Relaxed surfaces of ThC (Fm-3m)

Miller indices refer to the conventional cell with roughly a = 5.3 Å. A slab's termination, or an adsorbate's site, needn't be the most stable one. Unless it was free, the lattice is the bulk crystal's, which may come from another functional.

A (310) slab (30 C and 30 Th atoms), relaxed in PBEsol:
60
Lattice="5.2941 0 0 0 16.7413 0 0 0 28.176" pbc="T T F"
Th 0 0.316 7.898
C 2.647 0.365 8.089
Th 2.647 11.052 8.729
Th 2.647 2.613 8.761
C 0 2.465 8.862
C 0 11.135 8.925
Th 0 13.397 9.53
Th 0 5.005 9.598
C 2.647 13.192 9.63
C 2.647 4.987 9.746
C 0 16.018 10.027
Th 2.647 15.939 10.211
Th 2.647 7.422 10.32
C 0 7.321 10.497
C 2.647 10.028 10.928
Th 0 9.963 11.032
C 2.647 1.69 11.135
Th 0 1.677 11.23
C 0 4.198 11.94
C 0 12.647 11.942
Th 2.647 12.578 12.002
Th 2.647 4.161 12.07
C 2.647 6.801 12.672
Th 0 6.685 12.829
Th 0 15.06 12.845
C 2.647 15.057 12.914
Th 2.647 9.217 13.592
C 0 9.256 13.597
Th 2.647 0.833 13.718
C 0 0.873 13.738
C 2.647 11.683 14.438
Th 0 11.723 14.458
Th 0 3.339 14.584
C 2.647 3.3 14.579
Th 2.647 5.871 15.347
C 0 14.241 15.262
Th 2.647 14.237 15.331
C 0 5.755 15.504
Th 0 8.395 16.106
C 2.647 8.358 16.236
Th 0 16.72 16.174
C 2.647 16.65 16.234
Th 2.647 10.879 16.946
C 0 10.866 17.041
Th 2.647 2.593 17.144
C 0 2.528 17.248
C 2.647 5.235 17.679
Th 0 5.134 17.856
Th 0 13.358 17.965
C 2.647 13.279 18.149
C 0 7.569 18.43
C 0 16.105 18.546
Th 2.647 7.551 18.578
Th 2.647 15.901 18.646
C 2.647 1.421 19.251
C 2.647 10.091 19.314
Th 0 1.504 19.446
Th 0 9.943 19.415
C 0 12.191 20.087
Th 2.647 12.24 20.278

A (310) slab (15 C and 15 Th atoms), relaxed in PBEsol:
30
Lattice="5.2941 0 0 0 8.3706 0 0 0 27.3389" pbc="T T F"
Th 0 0.22 7.914
C 2.647 0.303 8.093
Th 2.647 2.563 8.732
C 0 2.409 8.843
Th 0 4.938 9.54
C 2.647 4.891 9.688
C 0 7.538 10.064
Th 2.647 7.499 10.231
C 2.647 1.674 11.133
Th 0 1.652 11.206
C 0 4.242 11.886
Th 2.647 4.171 12.029
Th 0 6.688 12.808
C 2.647 6.726 12.809
C 0 0.837 13.669
Th 2.647 0.837 13.669
C 2.647 3.318 14.53
Th 0 3.356 14.531
Th 2.647 5.873 15.309
C 0 5.803 15.453
Th 0 0.022 16.133
C 2.647 0 16.206
Th 2.647 2.546 17.108
C 0 2.507 17.275
C 2.647 5.153 17.651
Th 0 5.107 17.799
C 0 7.636 18.496
Th 2.647 7.482 18.607
C 2.647 1.371 19.246
Th 0 1.454 19.425

A (511) slab (30 C and 30 Th atoms), relaxed in PBEsol:
60
Lattice="7.4869 0 0 -1.8717 9.7258 0 0 0 30.9026" pbc="T T F"
Th 0.012 0.506 7.895
C 1.601 2.018 8.583
C 5.88 1.989 8.591
Th 3.762 3.518 8.861
Th -0.008 3.789 8.932
C 5.47 5.344 9.536
C 1.922 5.415 9.584
Th 3.715 7.134 9.875
Th 0.05 7.183 9.917
C 5.637 9.118 9.994
C 1.814 8.801 10.579
Th 5.599 1.05 10.837
Th 1.911 1.056 10.834
C 3.751 2.842 11.174
C -0.002 2.928 11.396
Th 1.889 4.651 11.907
Th 5.603 4.674 11.897
C -0.029 6.517 12.277
C 3.779 6.548 12.304
Th 1.876 8.267 12.926
Th 5.616 8.278 12.942
C 1.834 0.363 13.435
C 5.654 0.352 13.459
Th 0 2.143 13.898
Th 3.745 2.152 13.938
C 1.889 3.969 14.509
C 5.586 3.955 14.453
Th -0.003 5.748 14.943
Th 3.749 5.749 14.948
C 1.872 7.565 15.451
C 5.615 7.565 15.451
Th -0.006 9.38 15.954
Th 3.747 9.381 15.96
C 0.029 1.448 16.45
C 3.727 1.434 16.393
Th 1.87 3.252 16.964
Th 5.615 3.26 17.005
C -0.039 5.051 17.444
C 3.782 5.04 17.468
Th 1.868 6.862 17.977
Th 5.615 6.851 17.961
C -0.036 8.581 18.599
C 3.772 8.612 18.626
Th 0.013 0.73 19.005
Th 3.726 0.752 18.996
C 5.618 2.476 19.506
C 1.864 2.561 19.728
Th 3.704 4.348 20.069
Th 0.016 4.353 20.066
C 1.929 6.328 20.324
C 5.594 6.011 20.909
Th 3.694 7.946 20.985
Th 0.028 7.995 21.028
C 1.822 9.714 21.318
C 0.145 0.059 21.367
Th 5.623 1.614 21.97
Th 1.853 1.885 22.042
C -0.264 3.414 22.312
C 4.014 3.385 22.32
Th 5.603 4.897 23.007

A (210) slab (13 C and 13 Th atoms), relaxed in PBEsol:
26
Lattice="5.2941 0 0 -2.647 5.9189 0 0 0 29.8255" pbc="T T F"
Th 0 0.141 7.945
C 2.647 0.17 8.141
C 0 2.124 9.143
Th 2.647 2.322 9.061
C 2.647 4.798 9.98
Th 0 4.689 10.103
C 2.647 1.251 11.316
Th 0 1.163 11.408
Th 2.647 3.542 12.568
C 0 3.556 12.554
Th 0 5.907 13.714
C 2.647 5.877 13.747
Th 0 2.368 14.913
C 2.647 2.368 14.913
Th 2.647 4.747 16.111
C 0 4.777 16.078
C 0 1.179 17.271
Th 2.647 1.193 17.257
Th 0 3.572 18.417
C 2.647 3.485 18.509
Th 0 0.046 19.723
C 0 5.856 19.846
C 0 2.611 20.682
Th 2.647 2.413 20.765
C 2.647 4.565 21.685
Th 0 4.594 21.88
